Relaxed point defects in CuPdS2 (P42/mmc)

Each is one defect in a periodic cell, named by the atoms that it adds and removes. Nearby atoms may have rearranged, and its site needn't be the most stable one. Unless it was free, the lattice is the bulk crystal's, which may come from another functional.

One S vacancy (Cu16Pd16S31), relaxed in r2SCAN:
63
Lattice="7.025 7.025 0 -7.025 7.025 0 0 0 11.7362" pbc="T T T"
Pd -5.259 8.781 0.009
Pd -1.759 8.781 0.018
Pd 1.759 8.781 0.018
Pd 5.259 8.781 0.009
S 0 5.183 1.468
S -3.513 5.269 1.483
S 3.513 5.269 1.483
S -3.539 8.781 1.55
S 3.539 8.781 1.55
S 0 12.379 1.468
S 0 8.781 1.558
Cu 0 6.947 2.894
Cu -3.477 6.997 2.904
Cu 3.477 6.997 2.904
Cu -3.477 10.565 2.904
Cu 0 10.615 2.894
Cu 3.477 10.565 2.904
Cu 0 3.954 3.262
Cu 0 13.609 3.262
S -1.742 7.017 4.316
S 1.742 7.017 4.316
S -1.742 10.545 4.316
S 1.742 10.545 4.316
S -1.823 3.502 4.352
S 1.823 3.502 4.352
S -5.202 7.036 4.352
S 5.202 7.036 4.352
Pd -1.732 8.781 5.847
Pd 1.732 8.781 5.847
Pd -5.215 5.266 5.876
Pd -1.81 5.271 5.876
Pd 1.81 5.271 5.876
Pd 5.215 5.266 5.876
Pd -5.207 8.781 5.89
Pd 5.207 8.781 5.89
S -1.775 3.514 7.417
S 1.775 3.514 7.417
S -5.25 7.024 7.417
S -1.746 7.042 7.399
S 1.746 7.042 7.399
S 5.25 7.024 7.417
S -1.746 10.521 7.399
S 1.746 10.521 7.399
Cu 0 0.091 8.784
Cu 0 3.422 8.784
Cu 0 7.025 8.81
Cu -3.479 7.064 8.806
Cu 3.479 7.064 8.806
Cu -3.479 10.499 8.806
Cu 0 10.538 8.81
Cu 3.479 10.499 8.806
S 0 5.218 10.146
S 0 12.344 10.146
S -3.513 5.269 10.152
S 3.513 5.269 10.152
S -3.518 8.781 10.229
S 0 8.781 10.219
S 3.518 8.781 10.229
S 0 1.756 10.282
Pd -1.761 5.198 11.682
Pd 1.761 5.198 11.682
Pd -5.264 5.34 11.682
Pd 5.264 5.34 11.682
